Relaxed structures: P63mc AlN(11-20) on P42/mbc SeO2(100)

3 cells of AlN(11-20) on 2 of SeO2(100), with [0001] along [001]; the film is strained by +2.3% and +1.8% in the plane and −0.9% along its normal. The learned potential PET-MAD placed the film on the substrate, for up to three pairs of terminations. DFT then relaxed up to 6 Å on each side of the interface, with the rest of the substrate held and the rest of the film rigid, and the same atoms of each slab alone.

The strained slab of P63mc AlN(11-20) alone (72 Al and 72 N atoms), relaxed in r2SCAN+rVV10:
144
Lattice="5.0592 0 0 0 16.4874 0 0 0 30.24" pbc="T T F"
N 0.368 2.809 6.714
N 2.898 4.574 6.714
N 0.368 8.304 6.714
N 2.898 10.07 6.714
N 0.368 13.8 6.713
N 2.898 15.566 6.714
Al 2.14 2.954 6.878
Al 4.669 4.428 6.878
Al 2.14 8.45 6.878
Al 4.67 9.924 6.878
Al 2.14 13.946 6.878
Al 4.67 15.42 6.878
N 0.328 0.044 8.193
Al 2.248 0.044 8.155
N 2.857 1.843 8.193
Al 4.777 1.843 8.155
N 0.328 5.539 8.194
Al 2.248 5.54 8.155
N 2.858 7.339 8.194
Al 4.777 7.338 8.155
N 0.328 11.035 8.194
Al 2.248 11.036 8.155
N 2.858 12.835 8.194
Al 4.777 12.834 8.155
N 0.313 2.782 9.743
N 2.842 4.602 9.744
N 0.313 8.277 9.743
N 2.842 10.097 9.743
N 0.312 13.773 9.743
N 2.843 15.593 9.743
Al 2.237 2.784 9.757
Al 4.766 4.599 9.757
Al 2.237 8.28 9.757
Al 4.767 10.095 9.757
Al 2.237 13.776 9.757
Al 4.767 15.591 9.757
N 0.317 0.043 11.281
Al 2.237 0.033 11.276
N 2.847 1.844 11.281
Al 4.767 1.854 11.276
N 0.317 5.539 11.281
Al 2.237 5.529 11.277
N 2.847 7.34 11.281
Al 4.767 7.35 11.276
N 0.317 11.034 11.281
Al 2.237 11.025 11.276
N 2.846 12.836 11.281
Al 4.767 12.845 11.277
N 0.316 2.789 12.815
Al 2.237 2.781 12.815
N 2.844 4.594 12.815
Al 4.766 4.602 12.815
N 0.316 8.284 12.815
Al 2.237 8.277 12.815
N 2.844 10.09 12.815
Al 4.766 10.097 12.815
N 0.316 13.78 12.815
Al 2.237 13.773 12.815
N 2.844 15.586 12.815
Al 4.766 15.593 12.815
N 0.316 0.041 14.352
Al 2.237 0.033 14.352
N 2.844 1.846 14.352
Al 4.766 1.854 14.352
N 0.316 5.537 14.352
Al 2.237 5.529 14.352
N 2.844 7.342 14.352
Al 4.766 7.349 14.352
N 0.316 11.032 14.352
Al 2.237 11.025 14.352
N 2.844 12.838 14.352
Al 4.766 12.845 14.352
N 0.316 2.789 15.888
Al 2.237 2.781 15.888
N 2.844 4.594 15.889
Al 4.766 4.602 15.888
N 0.316 8.284 15.888
Al 2.237 8.277 15.888
N 2.844 10.09 15.889
Al 4.766 10.097 15.888
N 0.316 13.78 15.888
Al 2.237 13.773 15.888
N 2.844 15.586 15.889
Al 4.766 15.593 15.888
N 0.316 0.041 17.425
Al 2.237 0.033 17.425
N 2.844 1.846 17.425
Al 4.766 1.854 17.425
N 0.316 5.537 17.425
Al 2.237 5.529 17.425
N 2.844 7.342 17.425
Al 4.766 7.349 17.425
N 0.316 11.032 17.425
Al 2.237 11.025 17.425
N 2.844 12.838 17.425
Al 4.766 12.845 17.425
N 0.318 2.791 18.958
Al 2.236 2.783 18.957
N 2.847 4.592 18.958
Al 4.765 4.6 18.957
N 0.318 8.287 18.958
Al 2.236 8.278 18.957
N 2.847 10.088 18.958
Al 4.765 10.096 18.957
N 0.318 13.783 18.958
Al 2.236 13.774 18.957
N 2.847 15.583 18.958
Al 4.765 15.592 18.957
N 0.315 0.032 20.493
Al 2.239 0.037 20.474
Al 4.768 1.85 20.474
N 2.844 1.855 20.493
N 0.315 5.527 20.493
Al 2.239 5.532 20.474
Al 4.768 7.346 20.474
N 2.844 7.351 20.493
N 0.315 11.023 20.493
Al 2.239 11.028 20.474
N 2.844 12.847 20.493
Al 4.768 12.842 20.474
N 0.328 2.791 22.044
N 2.858 4.591 22.044
N 0.328 8.287 22.044
N 2.858 10.087 22.044
N 0.328 13.783 22.044
N 2.858 15.582 22.044
Al 2.248 2.794 22.078
Al 4.778 4.589 22.079
Al 2.248 8.29 22.078
Al 4.778 10.085 22.079
Al 2.248 13.786 22.078
Al 4.778 15.581 22.079
Al 2.14 0.211 23.35
Al 4.668 1.677 23.35
Al 2.14 5.707 23.35
Al 4.668 7.173 23.35
Al 2.14 11.203 23.35
Al 4.668 12.668 23.35
N 0.372 0.061 23.514
N 2.901 1.827 23.514
N 0.372 5.557 23.514
N 2.901 7.323 23.514
N 0.372 11.053 23.514
N 2.901 12.818 23.514
